Relaxed surfaces of Nd2NCl2F (Ibam)

Miller indices refer to the conventional cell with roughly a = 5.9 Å, b = 13.6 Å, c = 5.9 Å. A slab's termination, or an adsorbate's site, needn't be the most stable one. Unless it was free, the lattice is the bulk crystal's, which may come from another functional.

A (010) slab (8 Cl, 4 F, 4 N and 8 Nd atoms), relaxed in r2SCAN:
24
Lattice="5.8217 0 0 0 5.8866 0 0 0 27.3139" pbc="T T F"
Cl 4.306 0 7.656
Cl 1.516 2.943 7.656
Nd 1.696 0 9.059
Nd 4.126 2.943 9.059
F 0 1.472 10.221
F 0 4.415 10.221
N 2.911 1.472 10.323
N 2.911 4.415 10.323
Nd 4.203 0 11.508
Nd 1.619 2.943 11.508
Cl 1.238 0 12.789
Cl 4.584 2.943 12.789
Cl 4.149 0 14.525
Cl 1.673 2.943 14.525
Nd 1.292 0 15.806
Nd 4.529 2.943 15.806
N 0 1.472 16.991
N 0 4.415 16.991
F 2.911 1.472 17.093
F 2.911 4.415 17.093
Nd 4.607 0 18.255
Nd 1.215 2.943 18.255
Cl 1.395 0 19.658
Cl 4.427 2.943 19.658
